Relaxed point defects in Bi4SiSe7 (P-3m1)

Each is one defect in a periodic cell, named by the atoms that it adds and removes. Nearby atoms may have rearranged, and its site needn't be the most stable one. Unless it was free, the lattice is the bulk crystal's, which may come from another functional.

One Se vacancy (Bi28Se48Si7, charge -4), relaxed in r2SCAN+rVV10:
83
Lattice="8.1851 7.0885 0 10.2313 -3.5442 0 2.0463 3.5442 -22.7984" pbc="T T T"
Si 9.848 3.386 -22.766
Si 12.319 7.309 -22.564
Se 10.191 1.251 -21.301
Se 8.174 4.633 -21.328
Se 4.057 4.726 -21.3
Se 12.353 4.846 -21.337
Se 16.327 4.789 -21.286
Se 10.367 8.271 -21.283
Se 14.223 8.306 -21.319
Bi 12.237 2.381 -19.407
Bi 14.328 5.91 -19.353
Bi 10.249 5.961 -19.374
Bi 18.382 5.965 -19.373
Bi 4.069 2.384 -19.326
Bi 8.21 2.367 -19.273
Bi 6.149 5.9 -19.256
Se 12.233 0.059 -17.78
Se 10.204 3.565 -17.75
Se 14.312 3.566 -17.757
Se 8.164 7.114 -17.764
Se 6.141 3.603 -17.691
Se 12.206 7.082 -17.735
Se 16.398 7.081 -17.717
Se 6.11 1.18 -14.972
Se 10.271 1.208 -14.972
Se 12.228 4.733 -14.97
Se 10.214 8.292 -14.961
Se 14.327 1.24 -14.933
Se 8.166 4.774 -14.935
Se 16.364 4.763 -14.95
Bi 10.213 5.939 -13.362
Bi 14.291 5.948 -13.351
Bi 18.405 5.965 -13.383
Bi 4.098 2.34 -13.294
Bi 8.179 2.45 -13.324
Bi 12.262 2.388 -13.333
Bi 6.043 5.953 -13.286
Se 8.093 -0.002 -11.497
Se 6.144 3.554 -11.519
Se 10.191 3.573 -11.484
Se 12.258 7.119 -11.469
Se 12.264 0.046 -11.444
Se 14.264 3.563 -11.384
Se 8.187 7.159 -11.424
Bi 2.027 1.173 -9.454
Bi 6.086 1.154 -9.473
Bi 10.239 1.325 -9.487
Bi 8.224 4.827 -9.478
Bi 16.281 4.841 -9.455
Bi 14.299 1.244 -9.334
Bi 12.252 3.35 -8.25
Se 10.229 -1.112 -7.916
Se 8.128 2.439 -7.942
Se 16.363 2.422 -7.878
Se 10.13 5.978 -7.917
Se 14.361 6.014 -7.887
Se 4.081 2.355 -7.829
Se 10.84 3.207 -5.868
Se 4.087 -0.071 -5.206
Se 8.288 -0.05 -5.058
Se 12.361 -0.034 -5.13
Se 14.496 3.545 -5.057
Se 6.389 3.553 -5.036
Se 8.241 7 -5.035
Bi 12.13 4.594 -3.859
Bi 10.279 1.334 -3.681
Bi 2.075 1.182 -3.597
Bi 6.173 1.114 -3.536
Bi 14.449 1.124 -3.525
Bi 8.438 4.504 -3.399
Bi 16.504 4.666 -3.444
Se 6.083 -1.152 -1.506
Se 10.405 -1.121 -1.526
Se 16.274 2.215 -1.471
Se 4.218 2.32 -1.543
Se 8.03 2.285 -1.521
Se 12.367 2.269 -1.523
Se 10.343 6.048 -1.421
Si 6.132 3.332 -0.27
Si 4.142 -0.103 -0.103
Si 0.38 0.239 -0.067
Si 12.099 0.256 -0.074
Si 14.415 3.147 -0.11

One interstitial Bi atom (Bi29Se49Si7, charge +5), loosely relaxed in r2SCAN+rVV10:
85
Lattice="8.1851 7.0885 0 10.2313 -3.5442 0 2.0463 3.5442 -22.7984" pbc="T T T"
Si 10.246 3.962 -22.776
Si 16.23 6.871 -22.607
Si 8.302 7.505 -22.628
Si 11.729 0.239 -22.542
Se 3.487 4.673 -21.434
Se 12.25 4.736 -21.372
Se 10.115 8.678 -21.385
Bi 6.205 3.579 -21.305
Se 8.555 5.167 -21.251
Se 10.063 1.21 -21.2
Se 16.459 4.753 -21.232
Se 14.317 7.865 -21.231
Bi 18.373 5.966 -19.261
Bi 12.221 2.358 -19.078
Bi 10.262 5.942 -18.981
Bi 14.334 5.916 -18.987
Bi 6.155 5.995 -18.863
Bi 4.056 2.375 -18.841
Bi 8.16 2.404 -18.767
Se 12.208 0.047 -17.501
Se 14.261 3.515 -17.452
Se 16.357 7.059 -17.457
Se 8.209 7.162 -17.492
Se 10.235 3.627 -17.402
Se 12.332 7.128 -17.385
Se 6.103 3.592 -17.296
Se 6.188 1.189 -14.884
Se 10.256 1.192 -14.927
Se 4.116 4.72 -14.893
Se 8.214 4.736 -14.898
Se 12.313 4.722 -14.922
Se 16.392 4.717 -14.923
Se 10.269 8.273 -14.927
Bi 4.115 2.36 -13.306
Bi 8.212 2.367 -13.309
Bi 12.288 2.362 -13.323
Bi 6.157 5.911 -13.31
Bi 10.25 5.921 -13.329
Bi 14.35 5.905 -13.317
Bi 18.433 5.903 -13.343
Se 8.201 -0.003 -11.422
Se 12.279 -0.008 -11.415
Se 6.149 3.54 -11.408
Se 14.333 3.545 -11.407
Se 10.257 3.552 -11.4
Se 8.209 7.097 -11.421
Se 12.291 7.077 -11.407
Bi 2.061 1.171 -9.459
Bi 6.144 1.172 -9.473
Bi 10.239 1.178 -9.472
Bi 14.324 1.169 -9.482
Bi 8.198 4.724 -9.477
Bi 12.29 4.72 -9.457
Bi 16.379 4.723 -9.472
Se 10.241 -1.186 -7.884
Se 4.098 2.359 -7.892
Se 8.175 2.363 -7.904
Se 12.265 2.354 -7.896
Se 6.126 5.902 -7.916
Se 10.223 5.894 -7.876
Se 14.334 5.9 -7.885
Se 8.255 -0.01 -5.275
Se 14.376 3.494 -5.297
Se 6.193 3.566 -5.27
Se 8.186 7.051 -5.289
Se 4.127 -0.021 -5.218
Se 12.374 0.054 -5.21
Se 10.201 3.461 -5.207
Bi 14.36 1.175 -3.761
Bi 16.379 4.716 -3.807
Bi 2.058 1.173 -3.696
Bi 6.21 1.174 -3.704
Bi 8.186 4.73 -3.731
Bi 12.298 4.662 -3.691
Bi 10.207 1.178 -3.571
Se 6.05 -1.125 -1.652
Se 10.402 5.914 -1.666
Se 4.056 2.196 -1.642
Se 8.288 2.336 -1.571
Se 12.254 2.289 -1.545
Se 10.174 -1.387 -1.404
Se 16.623 2.625 -1.366
Si 4.118 -0.029 -1.139
Si 10.436 3.267 -0.164
Si 11.894 -0.202 -0.032

One interstitial Bi atom (Bi29Se49Si7, charge -2, atomic moments summing to 0.6 μB), relaxed in r2SCAN+rVV10:
85
Lattice="8.1851 7.0885 0 10.2313 -3.5442 0 2.0463 3.5442 -22.7984" pbc="T T T"
Si 19.783 7.284 -22.75
Si 16.245 6.758 -22.721
Se 10.017 8.702 -21.927
Se 13.61 1.097 -21.732
Se 12.284 4.647 -21.654
Se 16.424 4.636 -21.513
Se 14.276 7.846 -21.406
Se 9.852 0.983 -21.331
Se 8.831 5.563 -21.322
Bi 6.332 4.655 -20.597
Bi 12.108 8.974 -19.527
Bi 11.937 2.231 -19.41
Bi 18.471 5.622 -19.386
Bi 14.46 5.644 -19.292
Bi 10.828 6.126 -19.1
Bi 7.739 2.408 -18.937
Se 12.239 -0.089 -17.939
Se 9.987 3.362 -17.774
Bi 6.223 6.05 -17.767
Se 13.729 3.43 -17.694
Se 16.472 6.428 -17.708
Se 8.89 7.133 -17.527
Se 12.892 7.219 -17.509
Se 6.013 3.426 -17.12
Se 10.293 1.189 -14.877
Se 6.262 1.162 -14.756
Se 14.375 1.206 -14.793
Se 16.431 4.68 -14.804
Se 8.268 4.759 -14.806
Se 12.334 4.775 -14.829
Se 10.376 8.329 -14.811
Bi 12.308 2.396 -13.276
Bi 18.486 5.941 -13.268
Bi 4.165 2.391 -13.195
Bi 8.275 2.375 -13.238
Bi 6.208 5.917 -13.192
Bi 10.301 5.945 -13.242
Bi 14.386 5.906 -13.204
Se 8.243 -0.003 -11.317
Se 12.317 0.017 -11.334
Se 6.223 3.543 -11.27
Se 14.346 3.52 -11.291
Se 10.289 3.592 -11.289
Se 8.231 7.124 -11.309
Se 12.344 7.109 -11.278
Bi 2.086 1.196 -9.362
Bi 6.185 1.188 -9.351
Bi 10.265 1.203 -9.371
Bi 14.364 1.183 -9.37
Bi 8.23 4.749 -9.374
Bi 12.309 4.744 -9.35
Bi 16.401 4.732 -9.373
Se 10.245 -1.161 -7.795
Se 4.123 2.365 -7.78
Se 8.223 2.394 -7.791
Se 12.286 2.363 -7.794
Se 6.143 5.911 -7.8
Se 10.25 5.943 -7.778
Se 14.355 5.907 -7.778
Se 8.166 0.076 -5.267
Se 4.092 0.015 -5.231
Se 12.295 0.016 -5.213
Se 14.288 3.473 -5.241
Se 6.191 3.605 -5.156
Se 10.146 3.63 -5.175
Se 8.098 7.101 -5.198
Bi 16.222 4.768 -3.726
Bi 2.042 1.194 -3.642
Bi 6.131 1.161 -3.599
Bi 10.188 1.183 -3.591
Bi 14.322 1.161 -3.636
Bi 8.158 4.832 -3.59
Bi 12.22 4.751 -3.604
Se 10.11 -1.153 -1.768
Se 16.185 2.619 -1.759
Se 5.982 -1.085 -1.653
Se 4.011 2.173 -1.671
Se 8.172 2.317 -1.718
Se 12.242 2.366 -1.717
Se 10.384 5.958 -1.674
Si 4.069 -0.024 -0.631
Si 11.844 -0.355 -0.192
Si 8.141 0.479 -0.107
Si 10.596 3.308 -0.122
Si 6.18 3.84 -0.103

One interstitial Si atom (Bi28Se49Si8, charge +2), loosely relaxed in r2SCAN+rVV10:
85
Lattice="8.1851 7.0885 0 10.2313 -3.5442 0 2.0463 3.5442 -22.7984" pbc="T T T"
Si 10.172 3.83 -22.718
Si 16.089 6.989 -22.664
Si 10.981 10.241 -22.577
Se 10.164 1.214 -21.393
Se 4.049 4.645 -21.334
Se 8.211 4.614 -21.303
Se 12.158 4.781 -21.318
Se 16.377 4.808 -21.256
Se 14.347 8.195 -21.293
Se 10.321 8.395 -21.339
Bi 18.384 5.959 -19.368
Bi 12.276 2.305 -19.348
Bi 8.129 2.38 -19.263
Bi 14.328 5.908 -19.269
Bi 4.095 2.355 -19.159
Bi 10.251 5.871 -19.216
Bi 6.188 5.951 -19.202
Se 12.278 0.035 -17.699
Se 10.228 3.547 -17.718
Se 14.306 3.494 -17.738
Se 6.16 3.567 -17.664
Se 8.134 7.137 -17.703
Se 16.337 7.057 -17.707
Se 12.225 7.063 -17.646
Se 10.232 1.19 -14.95
Se 6.145 1.185 -14.943
Se 14.342 1.184 -14.94
Se 8.2 4.74 -14.94
Se 12.291 4.728 -14.938
Se 16.374 4.73 -14.937
Se 10.235 8.284 -14.943
Bi 8.179 2.374 -13.359
Bi 12.275 2.366 -13.356
Bi 10.228 5.918 -13.354
Bi 18.406 5.915 -13.358
Bi 4.087 2.372 -13.35
Bi 6.134 5.916 -13.347
Bi 14.319 5.914 -13.348
Se 8.174 0.011 -11.416
Se 12.266 0.009 -11.413
Se 14.304 3.546 -11.414
Se 6.126 3.551 -11.407
Se 10.22 3.552 -11.415
Se 8.176 7.099 -11.413
Se 12.263 7.094 -11.41
Bi 2.027 1.189 -9.471
Bi 6.119 1.185 -9.471
Bi 10.208 1.182 -9.47
Bi 14.304 1.185 -9.466
Bi 8.166 4.731 -9.471
Bi 12.256 4.735 -9.463
Bi 16.349 4.73 -9.477
Se 10.187 -1.181 -7.887
Se 4.061 2.37 -7.879
Se 8.15 2.371 -7.882
Se 12.238 2.367 -7.88
Se 16.339 2.377 -7.882
Se 10.195 5.922 -7.881
Se 14.292 5.91 -7.881
Se 12.227 -0.041 -5.169
Se 4.126 0.013 -5.124
Se 8.2 0.015 -5.091
Se 14.322 3.512 -5.125
Se 6.151 3.586 -5.128
Se 10.208 3.601 -5.149
Se 8.179 7.108 -5.057
Bi 14.274 1.123 -3.626
Bi 10.202 1.243 -3.603
Bi 12.325 4.716 -3.633
Bi 2.036 1.214 -3.536
Bi 6.124 1.175 -3.52
Bi 8.159 4.728 -3.523
Bi 16.342 4.752 -3.51
Se 6.046 -1.127 -1.557
Se 10.513 -0.923 -1.501
Se 16.221 2.031 -1.504
Se 8.191 2.381 -1.467
Se 10.311 5.91 -1.46
Se 12.262 2.327 -1.448
Se 4.131 2.373 -1.448
Si 9.107 -2.897 -0.716
Si 4.367 -0.036 -0.08
Si 12.335 0.023 -0.134
Si 6.043 3.571 -0.085
Si 10.269 3.346 0.001

One interstitial Si atom (Bi28Se49Si8, charge +4), loosely relaxed in r2SCAN+rVV10:
85
Lattice="8.1851 7.0885 0 10.2313 -3.5442 0 2.0463 3.5442 -22.7984" pbc="T T T"
Si 13.97 3.402 -22.765
Se 12.276 4.63 -21.353
Se 8.106 4.741 -21.378
Se 4.085 4.77 -21.398
Se 10.21 8.304 -21.373
Se 10.197 1.216 -21.252
Se 16.397 4.742 -21.229
Se 14.247 8.228 -21.244
Bi 4 2.274 -19.487
Bi 8.328 2.274 -19.483
Bi 12.233 2.393 -19.481
Bi 18.265 5.781 -19.469
Bi 6.158 5.911 -19.509
Bi 14.303 6.052 -19.497
Bi 10.202 5.879 -19.206
Se 10.22 3.523 -17.754
Se 8.14 7.055 -17.763
Se 12.214 7.109 -17.773
Se 16.327 7.094 -17.826
Se 5.916 3.598 -17.672
Se 12.388 0.128 -17.613
Se 14.327 3.364 -17.646
Si 4.07 4.727 -16.923
Se 6.134 1.161 -14.911
Se 10.227 1.249 -14.902
Se 12.298 4.73 -14.919
Se 16.45 4.746 -14.913
Se 8.197 4.758 -14.918
Se 10.27 8.294 -14.917
Se 14.353 1.199 -14.699
Bi 10.246 5.924 -13.384
Bi 14.362 5.887 -13.351
Bi 8.137 2.381 -13.34
Bi 18.45 5.979 -13.344
Bi 4.099 2.183 -13.192
Bi 12.122 2.478 -13.185
Bi 6.331 6.041 -13.193
Se 8.189 0.016 -11.371
Se 12.293 0.023 -11.361
Se 6.137 3.573 -11.354
Se 10.212 3.583 -11.387
Se 14.329 3.559 -11.357
Se 8.217 7.121 -11.388
Se 12.291 7.074 -11.394
Bi 14.325 1.201 -9.454
Bi 2.08 1.215 -9.382
Bi 6.159 1.204 -9.448
Bi 10.227 1.181 -9.448
Bi 8.156 4.749 -9.381
Bi 12.282 4.706 -9.368
Bi 16.363 4.751 -9.443
Se 10.231 -1.158 -7.849
Se 4.077 2.381 -7.841
Se 8.167 2.375 -7.842
Se 12.256 2.371 -7.828
Se 16.358 2.384 -7.835
Se 10.217 5.926 -7.826
Se 14.323 5.921 -7.838
Se 4.097 0.011 -5.134
Se 8.251 -0.027 -5.142
Se 12.3 -0.017 -5.111
Se 6.128 3.527 -5.147
Se 14.357 3.53 -5.143
Se 10.255 3.554 -5.133
Se 8.25 7.097 -5.118
Bi 2.085 1.165 -3.574
Bi 6.159 1.166 -3.593
Bi 10.237 1.164 -3.568
Bi 14.351 1.177 -3.591
Bi 8.204 4.712 -3.587
Bi 12.28 4.705 -3.565
Bi 16.371 4.703 -3.577
Se 6.217 -1.243 -1.503
Se 10.184 -1.107 -1.489
Se 4.233 2.316 -1.512
Se 8.182 2.349 -1.513
Se 16.337 2.346 -1.48
Se 12.302 2.486 -1.503
Se 10.156 5.797 -1.505
Si 14.305 3.559 -0.261
Si 8.247 -0.031 -0.179
Si 6.19 3.4 -0.182
Si 10.297 3.602 -0.211
Si 4.249 0.29 -0.05
Si 8.211 6.743 -0.081

One interstitial Si atom (Bi28Se49Si8, charge -2), loosely relaxed in r2SCAN+rVV10:
85
Lattice="8.1851 7.0885 0 10.2313 -3.5442 0 2.0463 3.5442 -22.7984" pbc="T T T"
Si 9.847 3.669 -22.789
Si 14.111 3.826 -22.76
Si 16.424 6.821 -22.777
Si 12.454 0.391 -22.709
Si 12.424 7.225 -22.582
Se 10.226 1.21 -21.284
Se 8.12 4.738 -21.277
Se 3.969 4.829 -21.268
Se 16.302 4.83 -21.256
Se 12.316 4.862 -21.278
Se 10.227 8.268 -21.255
Se 14.206 8.267 -21.255
Bi 4.033 2.402 -19.366
Bi 10.201 6.02 -19.353
Bi 18.398 5.991 -19.391
Bi 8.201 2.392 -19.278
Bi 12.216 2.426 -19.304
Bi 14.304 5.985 -19.31
Bi 6.094 5.963 -19.216
Se 12.222 0.064 -17.756
Se 6.09 3.597 -17.734
Se 10.142 3.575 -17.716
Se 14.274 3.588 -17.691
Se 8.127 7.113 -17.738
Se 12.181 7.15 -17.723
Se 16.368 7.137 -17.712
Se 10.276 1.126 -15.059
Se 14.336 1.193 -15.068
Se 12.231 4.673 -15.088
Se 10.227 8.235 -15.065
Se 6.134 1.142 -15.044
Se 8.152 4.662 -15.046
Se 16.403 4.681 -15.039
Bi 4.056 2.306 -13.463
Bi 8.21 2.303 -13.466
Bi 12.279 2.348 -13.461
Bi 10.225 5.826 -13.491
Bi 6.094 5.859 -13.464
Bi 14.327 5.871 -13.464
Bi 18.424 5.885 -13.461
Se 8.125 -0.13 -11.647
Se 10.273 3.482 -11.569
Se 12.211 7.104 -11.63
Se 12.261 0.04 -11.494
Se 6.198 3.444 -11.548
Se 14.306 3.502 -11.473
Se 8.168 7.033 -11.513
Bi 2.014 1.193 -9.66
Bi 8.249 4.669 -9.68
Bi 6.114 1.009 -9.628
Bi 14.457 1.07 -9.633
Bi 16.379 4.664 -9.592
Bi 10.075 1.131 -9.369
Bi 12.189 4.735 -9.398
Se 4.141 2.202 -8.092
Se 6.312 5.837 -8.089
Se 7.971 2.312 -7.977
Se 10.134 5.995 -7.999
Se 10.223 -1.254 -7.924
Se 14.325 5.813 -7.918
Si 11.566 2.69 -7.68
Se 13.511 1.772 -7.163
Se 10.531 3.353 -5.725
Se 3.974 0.016 -5.052
Se 8.203 -0.014 -4.969
Se 12.175 -0.018 -4.916
Se 6.309 3.69 -4.92
Se 8.166 7.048 -4.881
Se 14.374 3.736 -4.781
Bi 10.175 1.389 -3.561
Bi 6.079 1.238 -3.476
Bi 11.933 4.796 -3.524
Bi 1.977 1.26 -3.366
Bi 14.379 1.274 -3.4
Bi 8.389 4.725 -3.272
Bi 16.395 4.794 -3.281
Se 6.059 -1.008 -1.421
Se 10.306 -1.024 -1.378
Se 7.985 2.311 -1.424
Se 16.199 2.278 -1.393
Se 4.144 2.366 -1.442
Se 12.252 2.383 -1.418
Se 10.321 6.053 -1.312
Si 4.13 0.141 -0.133
Si 6.16 3.487 -0.085

One interstitial Si atom (Bi28Se49Si8, charge +3, atomic moments summing to 0.6 μB), loosely relaxed in r2SCAN+rVV10:
85
Lattice="8.1851 7.0885 0 10.2313 -3.5442 0 2.0463 3.5442 -22.7984" pbc="T T T"
Si 10.148 3.832 -22.753
Si 16.081 7.01 -22.686
Si 11.075 10.175 -22.49
Se 10.112 1.222 -21.38
Se 4.109 4.643 -21.303
Se 8.201 4.712 -21.319
Se 12.186 4.754 -21.324
Se 16.32 4.769 -21.318
Se 14.333 8.221 -21.292
Se 10.335 8.328 -21.302
Bi 12.268 2.315 -19.311
Bi 14.301 5.907 -19.261
Bi 18.383 5.941 -19.328
Bi 8.108 2.386 -19.212
Bi 10.268 5.86 -19.178
Bi 6.178 5.953 -19.155
Bi 4.102 2.339 -19.105
Se 12.235 0.013 -17.684
Se 10.223 3.525 -17.676
Se 14.277 3.51 -17.709
Se 8.159 7.141 -17.662
Se 16.33 7.068 -17.702
Se 6.142 3.581 -17.59
Se 12.25 7.054 -17.603
Se 6.148 1.185 -14.937
Se 10.236 1.191 -14.943
Se 14.333 1.188 -14.934
Se 8.205 4.743 -14.934
Se 12.29 4.728 -14.933
Se 16.372 4.73 -14.941
Se 10.238 8.282 -14.939
Bi 8.182 2.373 -13.355
Bi 6.135 5.919 -13.351
Bi 18.405 5.917 -13.354
Bi 4.091 2.375 -13.348
Bi 12.269 2.371 -13.348
Bi 10.232 5.918 -13.349
Bi 14.319 5.912 -13.346
Se 8.173 0.013 -11.416
Se 12.267 0.007 -11.414
Se 14.31 3.548 -11.417
Se 6.127 3.554 -11.415
Se 10.22 3.552 -11.416
Se 8.175 7.1 -11.417
Se 12.266 7.097 -11.412
Bi 2.029 1.192 -9.478
Bi 6.119 1.192 -9.481
Bi 10.211 1.186 -9.478
Bi 14.303 1.187 -9.476
Bi 8.171 4.733 -9.482
Bi 12.258 4.733 -9.475
Bi 16.347 4.73 -9.485
Se 10.192 -1.176 -7.893
Se 4.064 2.372 -7.889
Se 8.151 2.374 -7.895
Se 12.241 2.369 -7.888
Se 16.341 2.376 -7.896
Se 10.2 5.918 -7.892
Se 14.29 5.918 -7.895
Se 8.172 0.02 -5.174
Se 12.253 -0.039 -5.177
Se 14.34 3.543 -5.215
Se 10.233 3.592 -5.156
Se 4.119 0.016 -5.127
Se 6.163 3.572 -5.135
Se 8.205 7.108 -5.141
Bi 14.279 1.141 -3.656
Bi 16.348 4.761 -3.668
Bi 2.03 1.188 -3.55
Bi 10.178 1.237 -3.632
Bi 8.169 4.75 -3.552
Bi 12.357 4.726 -3.634
Bi 6.126 1.182 -3.524
Se 6.113 -1.13 -1.555
Se 10.294 -1.061 -1.53
Se 16.268 2.24 -1.516
Se 12.243 2.302 -1.473
Se 4.121 2.403 -1.482
Se 8.197 2.386 -1.49
Se 10.332 5.885 -1.452
Si 9.198 -2.963 -0.536
Si 4.378 -0.046 -0.072
Si 12.312 0.045 -0.106
Si 6.001 3.562 -0.076
Si 10.26 3.327 -0.005

One interstitial Si atom (Bi28Se49Si8, charge -1, atomic moments summing to 0.6 μB), loosely relaxed in r2SCAN+rVV10:
85
Lattice="8.1851 7.0885 0 10.2313 -3.5442 0 2.0463 3.5442 -22.7984" pbc="T T T"
Si 9.91 3.709 -22.789
Si 14.133 3.811 -22.789
Si 16.411 6.799 -22.77
Si 12.463 0.29 -22.685
Si 12.342 7.295 -22.592
Se 10.231 1.198 -21.308
Se 8.15 4.719 -21.318
Se 3.991 4.763 -21.281
Se 12.269 4.82 -21.304
Se 16.329 4.823 -21.282
Se 10.264 8.284 -21.281
Se 14.212 8.261 -21.286
Bi 18.394 5.998 -19.37
Bi 4.048 2.395 -19.333
Bi 8.201 2.383 -19.3
Bi 12.22 2.407 -19.336
Bi 10.207 5.991 -19.329
Bi 14.29 5.956 -19.329
Bi 6.103 5.953 -19.211
Se 12.227 0.05 -17.749
Se 6.116 3.59 -17.729
Se 10.156 3.562 -17.732
Se 14.282 3.571 -17.712
Se 8.13 7.119 -17.738
Se 12.202 7.114 -17.721
Se 16.347 7.124 -17.729
Se 12.245 4.692 -15.064
Se 10.264 1.145 -15.046
Se 6.132 1.159 -15.02
Se 14.329 1.2 -15.049
Se 8.153 4.683 -15.031
Se 16.396 4.701 -15.024
Se 10.229 8.248 -15.046
Bi 8.214 2.327 -13.45
Bi 10.228 5.838 -13.469
Bi 6.088 5.878 -13.455
Bi 18.419 5.904 -13.453
Bi 4.049 2.324 -13.447
Bi 12.269 2.367 -13.444
Bi 14.33 5.897 -13.442
Se 8.14 -0.097 -11.612
Se 10.262 3.505 -11.552
Se 12.205 7.112 -11.595
Se 12.245 0.058 -11.486
Se 6.188 3.475 -11.521
Se 14.288 3.525 -11.46
Se 8.161 7.052 -11.501
Bi 2 1.23 -9.65
Bi 8.227 4.703 -9.663
Bi 6.096 1.04 -9.623
Bi 14.431 1.095 -9.649
Bi 16.361 4.687 -9.598
Bi 10.053 1.186 -9.299
Bi 12.155 4.765 -9.33
Se 4.128 2.235 -8.079
Se 6.272 5.857 -8.083
Se 10.102 6.041 -7.968
Se 10.203 -1.227 -7.915
Se 7.939 2.343 -7.948
Se 14.315 5.843 -7.908
Si 11.507 2.756 -7.58
Se 13.45 1.793 -7.153
Se 10.523 3.398 -5.546
Se 4.033 0.013 -5.08
Se 12.206 -0.109 -4.96
Se 8.22 -0.029 -4.991
Se 6.217 3.672 -5.001
Se 8.147 7.069 -4.911
Se 14.448 3.72 -4.844
Bi 10.241 1.245 -3.562
Bi 6.096 1.235 -3.479
Bi 12.204 4.824 -3.523
Bi 1.997 1.195 -3.363
Bi 14.347 1.236 -3.388
Bi 8.248 4.715 -3.408
Bi 16.407 4.813 -3.258
Se 6.029 -1.05 -1.493
Se 8.009 2.323 -1.45
Se 16.269 2.251 -1.466
Se 4.145 2.355 -1.466
Se 10.35 -1.023 -1.421
Se 12.303 2.349 -1.433
Se 10.289 5.973 -1.36
Si 4.075 0.079 -0.126
Si 6.168 3.457 -0.113

One interstitial Se atom (Bi28Se50Si7, charge +2), relaxed in r2SCAN+rVV10:
85
Lattice="8.1851 7.0885 0 10.2313 -3.5442 0 2.0463 3.5442 -22.7984" pbc="T T T"
Si 10.185 3.639 -22.727
Si 16.415 7.721 -22.244
Se 3.348 4.325 -21.949
Se 16.47 5.488 -21.822
Se 12.161 4.616 -21.503
Se 8.302 4.744 -21.507
Se 10.264 8.122 -21.512
Se 10.152 1.473 -21.308
Se 14.411 8.376 -21.291
Se 5.241 5.919 -20.016
Bi 18.499 6.035 -19.552
Bi 14.423 5.891 -19.439
Bi 4.24 2.648 -19.286
Bi 10.276 5.856 -19.272
Bi 8.216 2.5 -19.166
Bi 12.713 2.507 -19.242
Se 12.362 7.248 -17.993
Se 16.435 7.059 -17.883
Se 12.347 0.109 -17.81
Se 8.49 7.398 -17.784
Se 10.283 3.623 -17.686
Se 6.144 3.17 -17.401
Bi 5.999 6.054 -17.4
Se 13.823 4.094 -17.308
Se 10.227 1.224 -14.92
Se 14.315 1.258 -14.881
Se 8.146 4.793 -14.879
Se 16.354 4.755 -14.856
Se 10.259 8.32 -14.874
Se 6.125 1.125 -14.846
Se 12.173 4.838 -14.772
Bi 4.084 2.39 -13.294
Bi 8.153 2.379 -13.322
Bi 12.216 2.426 -13.285
Bi 18.422 5.965 -13.321
Bi 6.109 5.947 -13.232
Bi 14.278 5.938 -13.217
Bi 10.152 5.988 -13.233
Se 8.173 0.03 -11.365
Se 12.251 0.031 -11.379
Se 6.14 3.562 -11.355
Se 10.183 3.57 -11.369
Se 12.238 7.142 -11.351
Se 14.284 3.546 -11.324
Se 8.11 7.161 -11.31
Bi 2.002 1.218 -9.411
Bi 6.117 1.197 -9.409
Bi 10.205 1.207 -9.432
Bi 14.304 1.189 -9.433
Bi 12.234 4.742 -9.414
Bi 8.153 4.757 -9.424
Bi 16.324 4.753 -9.394
Se 12.248 2.37 -7.854
Se 10.186 -1.132 -7.823
Se 4.059 2.366 -7.847
Se 8.152 2.384 -7.841
Se 16.326 2.362 -7.834
Se 10.186 5.949 -7.848
Se 14.248 5.92 -7.83
Se 8.14 -0.117 -5.255
Se 10.306 3.542 -5.35
Se 4.138 -0.099 -5.191
Se 12.443 -0.071 -5.175
Se 6.146 3.372 -5.194
Se 14.436 3.351 -5.245
Se 8.21 7.08 -5.248
Bi 12.338 4.496 -3.799
Bi 6.138 1.073 -3.679
Bi 10.282 1.08 -3.708
Bi 16.425 4.644 -3.72
Bi 8.298 4.675 -3.723
Bi 14.367 0.996 -3.572
Bi 2.087 1.087 -3.53
Se 10.261 -1.092 -1.833
Se 12.132 2.132 -1.692
Se 8.259 2.387 -1.669
Se 10.33 5.648 -1.73
Se 4.066 2.219 -1.618
Se 16.852 2.469 -1.509
Se 6.019 -1.605 -1.38
Si 12.009 -0.265 -0.366
Si 10.288 3.087 -0.316
Si 8.568 6.212 -0.333
Si 6.42 3.496 -0.191
Si 4.334 0.058 -0.041
